Relaxed point defects in Ti2InN (P63/mmc)

Each is one defect in a periodic cell, named by the atoms that it adds and removes. Nearby atoms may have rearranged, and its site needn't be the most stable one. Unless it was free, the lattice is the bulk crystal's, which may come from another functional.

One interstitial N atom (In18N19Ti36, net moment 0.2 μB), relaxed in r2SCAN with the lattice free:
73
Lattice="4.609 7.9829 0 4.609 -7.9829 0 0 0 -14.1539" pbc="T T T"
N 4.61 2.659 -14.149
N 3.077 5.315 -14.149
N 6.144 5.315 -14.149
Ti 4.61 -4.384 -13.09
Ti 1.587 0.853 -13.09
Ti 7.634 0.853 -13.09
Ti 3.075 -1.779 -13.035
Ti 6.146 -1.779 -13.035
Ti 4.61 0.881 -13.035
Ti 3.072 3.541 -13.021
Ti 6.149 3.541 -13.021
Ti 4.61 6.206 -13.021
In 4.61 -6.214 -11.088
In 3.071 -3.54 -10.602
In 6.15 -3.54 -10.602
In 1.548 -0.902 -10.602
In 4.61 -0.893 -10.61
In 7.673 -0.902 -10.602
In 3.087 1.765 -10.602
In 6.134 1.765 -10.602
In 4.61 4.429 -10.597
N 4.61 -6.215 -9.077
Ti 3.084 -1.774 -8.157
Ti 6.137 -1.774 -8.157
Ti 4.61 0.87 -8.157
Ti 4.61 -4.518 -8.131
Ti 1.471 0.92 -8.131
Ti 7.75 0.92 -8.131
Ti 3.086 3.549 -8.145
Ti 6.135 3.549 -8.145
Ti 4.61 6.19 -8.145
N 1.543 -2.664 -7.037
N 7.678 -2.664 -7.037
N 4.61 -2.647 -7.029
N 3.091 -0.015 -7.029
N 6.13 -0.015 -7.029
N 4.61 2.649 -7.037
N 1.549 2.662 -6.982
N 7.672 2.662 -6.982
N 4.61 7.964 -6.982
Ti 3.075 -3.534 -5.91
Ti 6.146 -3.534 -5.91
Ti 1.555 -0.902 -5.91
Ti 4.61 -0.893 -5.906
Ti 7.666 -0.902 -5.91
Ti 3.091 1.758 -5.91
Ti 6.13 1.758 -5.91
Ti 4.61 4.429 -5.918
Ti 4.61 -6.215 -5.848
In 4.61 -4.432 -3.51
In 3.075 -1.779 -3.517
In 6.146 -1.779 -3.517
In 1.545 0.877 -3.51
In 4.61 0.88 -3.517
In 7.676 0.877 -3.51
In 3.076 3.544 -3.522
In 6.145 3.544 -3.522
In 4.61 6.201 -3.522
Ti 4.61 -6.215 -1.131
Ti 3.063 -3.551 -1.132
Ti 6.158 -3.551 -1.132
Ti 1.534 -0.904 -1.132
Ti 4.61 -0.893 -1.133
Ti 7.687 -0.904 -1.132
Ti 3.082 1.777 -1.132
Ti 6.139 1.777 -1.132
Ti 4.61 4.429 -1.118
N 4.61 -2.645 -0.029
N 3.093 -0.017 -0.029
N 6.128 -0.017 -0.029
N 1.542 2.658 -0.012
N 7.679 2.658 -0.012
N 4.61 7.972 -0.012
